Relaxed structures from a DFT study of the aqueous cleavage of the In-O bond of In(OH)2(H2O)-OIn(OH)2(H2O) (a cluster model of In2O3) by HCl; 3 further explicit waters, its parts already together

They can include metastable forms and fragments. Learned potentials proposed many of the starting structures.

The reactants' complex (1 Cl, 15 H, 2 In and 10 O atoms, singlet), relaxed in B3LYP-D4 in a continuum of water:
28
pbc="F F F"
O 1.003 -1.174 -3.544
In 0.348 -0.477 -1.742
O -0.803 1.241 -1.379
O -1.48 -1.81 -1.8
O 0.606 -1.417 0.15
In -0.822 -0.86 1.655
O -0.922 -1.521 3.587
O -2.305 -1.974 0.636
O -1.919 0.924 0.917
Cl 3.444 -0.633 1.327
O 0.728 0.768 2.166
O 2.264 0.725 -1.259
O 0.865 2.615 0.147
H 1.833 -0.728 -3.775
H -1.354 1.498 -2.134
H -2.194 -1.475 -2.366
H -1.873 -1.91 -0.853
H -0.25 -1.064 4.116
H -2.306 -2.897 0.93
H -2.869 0.736 0.841
H -1.585 1.097 -0.035
H 1.63 0.374 2.066
H 1.523 -1.284 0.485
H 0.719 1.505 1.5
H 2.784 0.271 -0.549
H 1.961 1.557 -0.821
H 0.14 2.334 -0.473
H 0.835 3.581 0.207

The products' complex (1 Cl, 15 H, 2 In and 10 O atoms, singlet), relaxed in B3LYP-D4 in a continuum of water:
28
pbc="F F F"
O 0.6 -2.145 0.245
In 1.123 -1.16 1.994
O 2.619 0.242 1.69
O 1.351 -2.261 3.702
O -0.539 0.188 2.213
In 0.114 1.564 -1.053
O 2.327 1.345 -0.611
O -0.042 2.322 0.893
O 0.361 -0.513 -1.722
Cl 0.526 3.07 -2.911
O -2.081 -0.842 -2.897
O -1.976 1.206 -1.212
O -2.62 -0.494 0.729
H 0.475 -1.179 -0.949
H 3.496 -0.143 1.837
H 2.487 0.885 0.293
H 0.836 -3.08 3.626
H 2.786 0.807 -1.275
H 0.805 2.696 1.18
H -0.452 -0.79 -2.217
H 1.22 -2.867 0.06
H -0.321 1.085 1.751
H -2.099 -0.578 -3.829
H -2.214 -0.001 -2.378
H -2.491 2.026 -1.194
H -2.425 0.141 -0.024
H -1.347 -0.147 1.715
H -2.518 -1.378 0.345

An intermediate (1 Cl, 15 H, 2 In and 10 O atoms, singlet), relaxed in B3LYP-D4 in a continuum of water:
28
pbc="F F F"
O 0.085 -1.212 3.104
In 1.638 -0.229 2.152
O 3.056 0.547 3.409
O 2.241 -1.367 0.507
O 0.64 1.239 0.985
In 0.059 0.999 -1.091
O -0.169 -1.24 -0.657
O -0.546 0.51 -3.044
O -2.081 1.09 -0.318
Cl 0.358 3.436 -1.462
O -3.177 0.416 -2.693
O 2.253 0.415 -1.429
O -1.929 -1.048 1.405
H -0.051 -0.85 3.993
H 3.8 0.874 2.879
H -0.842 -1.349 0.062
H 2.873 -2.069 0.72
H 0.689 -1.551 -0.267
H -0.32 1.235 -3.646
H -2.659 0.817 -1.081
H -2.178 0.389 0.371
H 0.971 2.136 1.147
H -2.207 0.397 -2.955
H -3.486 -0.498 -2.781
H 2.393 0.023 -2.306
H 2.441 -0.313 -0.761
H -2.62 -1.69 1.623
H -1.237 -1.105 2.134

An intermediate (1 Cl, 15 H, 2 In and 10 O atoms, singlet), relaxed in B3LYP-D4 in a continuum of water:
28
pbc="F F F"
O 0.711 -2.913 2.628
In 1.11 -1.891 0.917
O 0.856 -2.614 -0.997
O 2.802 -0.718 0.795
O -0.323 -0.219 0.737
In -0.085 1.327 -1.218
O 2.115 0.828 -1.156
O 0.27 2.806 0.244
O -0.202 -0.65 -2.31
Cl 0.25 2.602 -3.328
O 0.02 1.61 2.53
O -2.197 1.385 -1.106
O -2.802 -0.762 0.22
H 0.076 -3.619 2.433
H 0.314 -3.418 -1.004
H 2.424 0.256 -0.369
H 2.965 -0.248 1.628
H 2.418 0.369 -1.955
H 1.157 3.178 0.125
H -1.13 -0.867 -2.494
H 0.18 -1.452 -1.809
H -0.263 0.407 1.537
H 0.13 2.204 1.715
H -0.777 1.925 2.983
H -2.572 1.474 -1.995
H -2.725 0.08 -0.34
H -1.289 -0.523 0.663
H -3.433 -0.556 0.925
